Relaxed surfaces of Y3BiO (Pm-3m)

Miller indices refer to the conventional cell with roughly a = 4.8 Å. A slab's termination, or an adsorbate's site, needn't be the most stable one. Unless it was free, the lattice is the bulk crystal's, which may come from another functional.

A (221) slab (7 Bi, 7 O and 21 Y atoms, net moment 7.6 μB), relaxed in r2SCAN+rVV10 with the first 12 atoms held:
35
Lattice="6.7623 0 0 3.3811 10.1434 0 0 0 26.4572" pbc="T T F"
Bi 3.381 7.889 11.635
Y 6.762 7.889 11.635
O 3.381 0 12.432
Y 1.691 5.072 12.432
Y 5.072 5.072 12.432
Y 3.381 2.254 13.229
Bi 6.762 2.254 13.229
O 3.381 4.508 14.026
Y 5.072 9.58 14.026
Y 8.453 9.58 14.026
Y 3.381 6.762 14.822
Bi 6.762 6.762 14.822
Y 1.62 1.85 7.688
Y 5.142 1.85 7.688
Y 3.381 9.028 8.396
Bi 6.762 9.062 8.451
Y 5.123 5.992 9.017
Y 8.402 5.992 9.017
O 6.762 1.177 9.247
Bi 3.381 3.354 10.081
Y 6.762 3.369 10.242
O 6.762 5.73 10.728
Y 1.665 0.548 10.88
Y 5.098 0.548 10.88
Y 1.717 3.993 15.654
Y 5.045 3.993 15.654
O 3.381 9.101 15.76
Bi 3.381 1.107 16.435
Y 6.762 1.221 16.641
O 6.762 3.434 17.053
Y 5.046 8.424 17.331
Y 8.479 8.424 17.331
Bi 3.381 5.636 17.935
Y 6.762 5.38 18.211
O 6.762 7.521 18.262

A (310) slab (14 Bi, 14 O and 42 Y atoms, net moment 2.6 μB), relaxed in r2SCAN+rVV10 with the first 24 atoms held:
70
Lattice="9.5633 0 0 0 15.1209 0 0 0 25.8846" pbc="T T F"
Y 2.391 3.78 11.43
Y 7.172 3.78 11.43
Y 2.391 11.341 11.43
Y 7.172 11.341 11.43
Bi 0 1.512 12.186
Bi 4.782 1.512 12.186
Y 0 9.073 12.186
O 2.391 9.073 12.186
Y 4.782 9.073 12.186
O 7.172 9.073 12.186
Y 2.391 6.804 12.942
Y 7.172 6.804 12.942
Y 2.391 14.365 12.942
Y 7.172 14.365 12.942
Y 0 4.536 13.698
O 2.391 4.536 13.698
Y 4.782 4.536 13.698
O 7.172 4.536 13.698
Bi 0 12.097 13.698
Bi 4.782 12.097 13.698
Y 2.391 2.268 14.454
Y 7.172 2.268 14.454
Y 2.391 9.829 14.454
Y 7.172 9.829 14.454
Bi 0.003 14.832 7.67
Y 0.007 6.719 7.808
O 2.093 7.018 8.13
Y 6.565 4.953 8.204
Y 2.975 5.041 8.255
Y 7.307 12.705 8.446
Y 2.244 12.697 8.454
Y 0.021 3.289 8.784
Y 4.782 2.256 8.971
O 2.54 2.919 9.185
O 7.139 2.953 9.18
Bi 9.556 10.437 9.177
Bi 4.779 10.738 9.205
Y 2.579 8.337 9.75
Y 2.003 0.756 9.847
Y 7.568 0.751 9.849
Y 6.982 8.324 9.787
Y 4.78 13.942 10.417
O 2.437 13.627 10.527
O 7.126 13.626 10.524
Bi 4.796 6.049 10.766
Bi 9.53 5.99 10.836
Y -0.001 13.432 10.83
Bi 4.749 7.619 15.048
Y 4.781 0.177 15.055
Bi 0.014 7.56 15.118
O 2.344 15.104 15.361
O 7.219 15.102 15.358
Y 9.561 14.788 15.468
Y 2.787 12.858 16.036
Y 6.785 12.853 16.038
Y 2.2 5.284 16.097
Y 7.36 5.272 16.135
Bi 9.561 2.871 16.679
Bi 4.775 3.172 16.707
O 2.357 10.655 16.705
O 7.321 10.69 16.699
Y 0 11.353 16.913
Y 4.803 10.32 17.101
Y 2.525 0.904 17.438
Y 7.025 0.912 17.431
Y 7.756 8.568 17.629
Y 1.783 8.656 17.681
O 6.874 6.591 17.754
Y 4.789 6.889 18.077
Bi 4.785 13.897 18.214

A (100) slab (3 Bi, 3 O and 9 Y atoms, net moment 1.3 μB), relaxed in r2SCAN+rVV10 with the first 5 atoms held:
15
Lattice="4.7817 0 0 0 4.7817 0 0 0 27.2541" pbc="T T F"
Bi 0 0 12.432
Y 2.391 2.391 12.432
Y 2.391 0 14.822
Y 0 2.391 14.822
O 2.391 2.391 14.822
Bi 0 0 7.745
Y 2.391 2.391 7.703
O 2.391 2.391 9.878
Y 2.391 0 10.195
Y 0 2.391 10.195
Y 2.391 2.391 17.218
Bi 0 0 17.277
Y 2.391 0 19.7
Y 0 2.391 19.7
O 2.391 2.391 19.669

A (211) slab (6 Bi, 6 O and 18 Y atoms, net moment 0.2 μB), relaxed in r2SCAN+rVV10 with the first 10 atoms held:
30
Lattice="6.7623 0 0 0 8.2821 0 0 0 26.0366" pbc="T T F"
Y 1.691 2.761 11.554
Y 5.072 2.761 11.554
O 0 1.38 12.53
Bi 0 5.521 12.53
Y 3.381 5.521 12.53
Y 1.691 0 13.506
Y 5.072 0 13.506
Y 0 2.761 14.482
Bi 3.381 2.761 14.482
O 3.381 6.902 14.482
Y 1.639 8.236 7.628
Y 5.123 8.236 7.628
Y 3.381 2.948 8.376
Bi 0 2.724 8.622
O 0 6.922 8.707
Y 1.662 5.524 9.642
Y 5.1 5.524 9.642
O 3.381 4.019 10.439
Bi 3.381 0.028 10.503
Y 0 8.274 10.642
Y 1.676 5.413 15.307
Y 5.086 5.413 15.307
Bi 0 8.267 16.361
O 0 4.106 16.555
Y 3.381 8.044 16.592
Y 1.66 2.701 17.564
Y 5.102 2.701 17.564
O 3.381 1.464 17.875
Y 0 5.66 18.18
Bi 3.381 5.357 18.282

A (211) slab (12 Bi, 12 O and 36 Y atoms, net moment 13.5 μB), relaxed in r2SCAN+rVV10 with the first 26 atoms held:
60
Lattice="6.7623 0 0 0 16.5641 0 0 0 27.0126" pbc="T T F"
Y 0 0 11.554
Bi 3.381 0 11.554
O 3.381 4.141 11.554
Y 0 8.282 11.554
Bi 3.381 8.282 11.554
O 3.381 12.423 11.554
Y 1.691 2.761 12.53
Y 5.072 2.761 12.53
Y 1.691 11.043 12.53
Y 5.072 11.043 12.53
O 0 1.38 13.506
Bi 0 5.521 13.506
Y 3.381 5.521 13.506
O 0 9.662 13.506
Bi 0 13.803 13.506
Y 3.381 13.803 13.506
Y 1.691 0 14.482
Y 5.072 0 14.482
Y 1.691 8.282 14.482
Y 5.072 8.282 14.482
Y 0 2.761 15.458
Bi 3.381 2.761 15.458
O 3.381 6.902 15.458
Y 0 11.043 15.458
Bi 3.381 11.043 15.458
O 3.381 15.184 15.458
Bi 3.381 14.049 7.799
Y 0 13.769 7.894
O 3.381 9.45 8.216
Y 1.661 8.187 8.506
Y 5.101 8.187 8.506
Y 1.683 0.181 8.679
Y 5.079 0.181 8.679
Y 3.381 3.167 9.376
Y 3.381 11.24 9.399
Bi 0 2.865 9.604
O 0 7.005 9.564
Bi 0 11.054 9.62
O 0 15.167 9.563
Y 1.658 5.615 10.644
Y 5.105 5.615 10.644
Y 1.697 13.91 10.76
Y 5.066 13.91 10.76
Y 1.679 5.438 16.311
Y 5.083 5.438 16.311
Y 1.661 13.746 16.392
Y 5.101 13.746 16.392
Bi 0 8.316 17.39
O 0 12.457 17.426
Bi 0 16.541 17.381
O 0 4.105 17.538
Y 3.381 16.414 17.497
Y 3.381 8.087 17.551
Y 1.629 11.103 18.431
Y 5.134 11.103 18.431
Y 1.658 2.73 18.57
Y 5.104 2.73 18.57
O 3.381 1.48 18.871
Y 0 5.689 19.17
Bi 3.381 5.402 19.271

A (111) slab (8 Bi, 8 O and 24 Y atoms, net moment 12.5 μB), relaxed in r2SCAN+rVV10 with the first 18 atoms held:
40
Lattice="6.7623 0 0 0 11.7126 0 0 0 26.3428" pbc="T T F"
Bi 0 0 11.791
Y 3.381 0 11.791
Y 1.691 2.928 11.791
Y 5.072 2.928 11.791
Y 0 5.856 11.791
Bi 3.381 5.856 11.791
Y 1.691 8.784 11.791
Y 5.072 8.784 11.791
O 0 3.904 13.171
O 3.381 9.761 13.171
Y 0 1.952 14.552
Bi 3.381 1.952 14.552
Y 1.691 4.88 14.552
Y 5.072 4.88 14.552
Bi 0 7.808 14.552
Y 3.381 7.808 14.552
Y 1.691 10.737 14.552
Y 5.072 10.737 14.552
O 0 0.051 8.124
Y 1.724 1.084 8.866
Y 5.039 1.084 8.866
Y 1.656 6.91 8.905
Y 5.106 6.91 8.905
Y 0 9.78 8.932
Bi 0 3.975 9.017
Y 3.381 4.007 9.027
Bi 3.381 9.771 9.019
O 3.381 1.872 10.319
O 0 7.858 10.351
O 0 0.08 16.024
O 3.381 5.807 15.992
Bi 0 3.894 17.324
Y 0 9.658 17.316
Bi 3.381 9.69 17.325
Y 3.381 3.885 17.411
Y 1.725 6.755 17.438
Y 5.037 6.755 17.438
Y 1.657 0.868 17.477
Y 5.105 0.868 17.477
O 3.381 1.901 18.219

A (311) slab (8 Bi, 8 O and 24 Y atoms, net moment 4.9 μB), relaxed in r2SCAN+rVV10 with the first 14 atoms held:
40
Lattice="6.7623 0 0 3.3811 11.214 0 0 0 26.8338" pbc="T T F"
Y 1.691 1.529 11.975
Y 5.072 1.529 11.975
Bi 3.381 7.136 11.975
Y 6.762 7.136 11.975
O 0 0 12.696
Y 3.381 4.078 13.417
Bi 6.762 4.078 13.417
Y 5.072 9.685 13.417
Y 8.453 9.685 13.417
O 6.762 8.156 14.138
Bi 3.381 1.019 14.859
Y 6.762 1.019 14.859
Y 5.072 6.626 14.859
Y 8.453 6.626 14.859
Y 5.045 10.674 7.819
Y 8.479 10.674 7.819
O 3.381 8.904 8.506
Y 3.381 2.377 8.779
Y 5.082 7.445 8.908
Y 8.442 7.445 8.908
Bi 6.762 2.006 9.115
O 6.762 6.154 9.831
Y 1.677 4.583 10.553
Y 5.086 4.583 10.553
Y 3.381 10.075 10.588
Bi 6.762 10.124 10.553
O 3.381 2.915 11.016
O 3.381 5.202 15.814
Y 1.701 3.513 16.132
Y 5.061 3.513 16.132
Bi 3.381 9.194 16.328
Y 6.762 9.028 16.462
O 6.762 2.107 17.148
Bi 6.762 6.062 17.67
Y 3.381 6.114 17.774
Y 1.665 0.546 17.902
Y 5.097 0.546 17.902
O 6.762 10.469 18.02
Bi 3.381 3.12 19.082
Y 6.762 3.291 19.063

A (311) slab (8 Bi, 8 O and 24 Y atoms, net moment 8.9 μB), relaxed in r2SCAN+rVV10 with the first 15 atoms held:
40
Lattice="6.7623 0 0 3.3811 11.214 0 0 0 27.5546" pbc="T T F"
Y 1.691 4.588 11.975
Y 5.072 4.588 11.975
Y 3.381 10.195 11.975
Bi 6.762 10.195 11.975
O 3.381 3.058 12.696
Y 1.691 1.529 13.417
Y 5.072 1.529 13.417
Bi 3.381 7.136 13.417
Y 6.762 7.136 13.417
O 0 0 14.138
Y 3.381 4.078 14.859
Bi 6.762 4.078 14.859
Y 5.072 9.685 14.859
Y 8.453 9.685 14.859
O 6.762 8.156 15.579
Y 3.381 8.047 7.823
Bi 6.762 8.215 7.79
Y 6.762 5.178 9.028
Bi 3.381 5.228 9.127
Y 5.06 10.769 9.097
Y 8.464 10.769 9.097
O 3.381 9.095 9.75
Y 3.381 2.301 10.353
Bi 6.762 2.087 10.466
Y 5.091 7.721 10.721
Y 8.433 7.721 10.721
O 6.762 6.022 11.036
Y 6.762 1.03 16.283
Bi 3.381 1.092 16.26
Y 5.063 6.669 16.368
Y 8.462 6.669 16.368
O 3.381 5.205 17.093
Y 1.705 3.713 17.747
Y 5.057 3.713 17.747
Bi 3.381 9.272 17.746
Y 6.762 9.283 17.795
O 6.762 2.119 18.374
Y 1.666 0.763 19.319
Y 5.097 0.763 19.319
O 6.762 10.694 19.418
